Relaxed surfaces of Zr8N4B5As (P-3m1)

Miller indices refer to the conventional cell with roughly a = 3.2 Å, c = 49.3 Å. A slab's termination, or an adsorbate's site, needn't be the most stable one. Unless it was free, the lattice is the bulk crystal's, which may come from another functional.

A (0001) slab with B2 beyond the crystal's formula (6 As, 32 B, 24 N and 48 Zr atoms), relaxed in r2SCAN:
110
Lattice="3.227 0 0 0 5.5893 0 0 0 89.8963" pbc="T T F"
As 0 5.523 7.48
Zr 0 3.76 9.54
Zr 1.613 0.928 9.553
B 0 0.002 11.241
B 0 1.867 11.221
B 1.613 2.806 11.217
B 1.613 4.661 11.248
Zr 1.613 0.939 12.98
Zr 0 3.728 12.981
N 0 0.009 14.425
N 1.613 2.798 14.424
Zr 0 1.868 15.679
Zr 1.613 4.661 15.674
N 1.613 0.937 16.943
N 0 3.732 16.944
Zr 0 0.006 18.392
Zr 1.613 2.802 18.392
B 1.613 0.938 20.141
B 0 1.87 20.101
B 0 3.733 20.141
B 1.613 4.665 20.102
Zr 0 0.007 21.847
Zr 1.613 2.802 21.847
N 0 1.87 23.298
N 1.613 4.665 23.298
Zr 1.613 0.938 24.574
Zr 0 3.733 24.574
N 0 0.007 25.82
N 1.613 2.802 25.82
Zr 0 1.87 27.26
Zr 1.613 4.665 27.26
B 0 0.007 29.012
B 1.613 0.939 29.01
B 1.613 2.802 29.012
B 0 3.733 29.01
Zr 0 1.87 30.708
Zr 1.613 4.665 30.708
As 0 0.007 32.736
As 1.613 2.801 32.736
Zr 0 1.869 34.761
Zr 1.613 4.664 34.761
B 1.613 0.937 36.438
B 0 3.732 36.438
B 0 0.006 36.497
B 1.613 2.801 36.497
Zr 0 1.869 38.206
Zr 1.613 4.663 38.206
N 1.613 0.937 39.642
N 0 3.731 39.642
Zr 0 0.005 40.954
Zr 1.613 2.8 40.954
N 0 1.868 42.202
N 1.613 4.663 42.202
Zr 1.613 0.936 43.589
Zr 0 3.731 43.589
Zr 0 1.859 46.307
Zr 1.613 4.653 46.307
N 1.613 0.926 47.694
N 0 3.721 47.694
Zr 1.613 2.789 48.943
Zr 0 5.584 48.943
N 0 1.858 50.254
N 1.613 4.653 50.254
Zr 1.613 0.926 51.691
Zr 0 3.72 51.691
B 1.613 2.789 53.4
B 0 5.583 53.4
B 0 1.857 53.458
B 1.613 4.652 53.458
Zr 1.613 0.926 55.135
Zr 0 3.72 55.135
As 1.613 2.788 57.16
As 0 5.583 57.16
Zr 1.613 0.924 59.189
Zr 0 3.719 59.189
B 0 1.856 60.886
B 1.613 2.787 60.884
B 1.613 4.65 60.886
B 0 5.582 60.884
Zr 1.613 0.924 62.637
Zr 0 3.719 62.637
N 1.613 2.787 64.076
N 0 5.582 64.076
Zr 0 1.856 65.323
Zr 1.613 4.651 65.322
N 1.613 0.924 66.598
N 0 3.719 66.598
Zr 1.613 2.787 68.049
Zr 0 5.583 68.05
B 1.613 0.924 69.794
B 0 1.856 69.755
B 0 3.719 69.795
B 1.613 4.651 69.755
Zr 1.613 2.787 71.504
Zr 0 5.583 71.505
N 0 1.857 72.952
N 1.613 4.652 72.953
Zr 1.613 0.928 74.222
Zr 0 3.721 74.217
N 1.613 2.791 75.473
N 0 5.58 75.471
Zr 0 1.862 76.915
Zr 1.613 4.651 76.916
B 1.613 0.929 78.649
B 1.613 2.784 78.679
B 0 3.722 78.675
B 0 5.587 78.656
Zr 1.613 4.661 80.343
Zr 0 1.829 80.356
As 0 0.066 82.416

A (0001) slab (2 As, 10 B, 8 N and 16 Zr atoms), relaxed in r2SCAN:
36
Lattice="3.227 0 0 -1.6135 2.7946 0 0 0 61.9479" pbc="T T F"
Zr 0 1.863 7.54
N 1.613 0.932 8.871
Zr 0 0 10.136
N 0 1.863 11.446
Zr 1.613 0.932 12.886
B 0 0 14.594
B 0 1.863 14.653
Zr 1.613 0.932 16.33
As 0 0 18.358
Zr 1.613 0.932 20.388
B 0 0 22.083
B 0 1.863 22.084
Zr 1.613 0.932 23.835
N 0 0 25.276
Zr 0 1.863 26.52
N 1.613 0.932 27.796
Zr 0 0 29.249
B 1.613 0.932 30.995
B 0 1.863 30.953
Zr 0 0 32.699
N 0 1.863 34.152
Zr 1.613 0.932 35.428
N 0 0 36.672
Zr 0 1.863 38.113
B 0 0 39.865
B 1.613 0.932 39.863
Zr 0 1.863 41.56
As 0 0 43.59
Zr 0 1.863 45.618
B 1.613 0.932 47.295
B 0 0 47.354
Zr 0 1.863 49.062
N 1.613 0.932 50.502
Zr 0 0 51.812
N 0 1.863 53.077
Zr 1.613 0.932 54.408

A (0001) slab with B6N4Zr8 beyond the crystal's formula (2 As, 16 B, 12 N and 24 Zr atoms), relaxed in r2SCAN:
54
Lattice="3.227 0 0 -1.6135 2.7946 0 0 0 85.8324" pbc="T T F"
Zr 1.613 0.932 7.542
B 0 0 9.191
B 0 1.863 9.207
Zr 1.613 0.932 10.947
N 0 0 12.396
Zr 0 1.863 13.642
N 1.613 0.932 14.91
Zr 0 0 16.362
B 1.613 0.932 18.111
B 0 1.863 18.07
Zr 0 0 19.814
N 0 1.863 21.267
Zr 1.613 0.932 22.546
N 0 0 23.788
Zr 0 1.863 25.228
B 0 0 26.98
B 1.613 0.932 26.98
Zr 0 1.863 28.676
As 0 0 30.704
Zr 0 1.863 32.728
B 1.613 0.932 34.405
B 0 0 34.464
Zr 0 1.863 36.173
N 1.613 0.932 37.61
Zr 0 0 38.92
N 0 1.863 40.17
Zr 1.613 0.932 41.558
Zr 0 1.863 44.275
N 1.613 0.932 45.662
Zr 0 0 46.912
N 0 1.863 48.223
Zr 1.613 0.932 49.659
B 0 0 51.369
B 0 1.863 51.427
Zr 1.613 0.932 53.104
As 0 0 55.128
Zr 1.613 0.932 57.156
B 0 0 58.852
B 0 1.863 58.852
Zr 1.613 0.932 60.604
N 0 0 62.045
Zr 0 1.863 63.287
N 1.613 0.932 64.565
Zr 0 0 66.018
B 0 1.863 67.722
B 1.613 0.932 67.763
Zr 0 0 69.47
N 0 1.863 70.922
Zr 1.613 0.932 72.19
N 0 0 73.436
Zr 0 1.863 74.885
B 0 0 76.641
B 1.613 0.932 76.625
Zr 0 1.863 78.291
